Relaxed crystal structures

CoCuSb2 (P-3m1), relaxed in r2SCAN:
{"group": "P-3m1", "cell": {"a": 4.005, "c": 5.14}, "sites": [["Co", "1a", 0, 0, 0], ["Cu", "1b", 0, 0, 0.5], ["Sb", "2d", "1/3", "2/3", 0.2204]]}
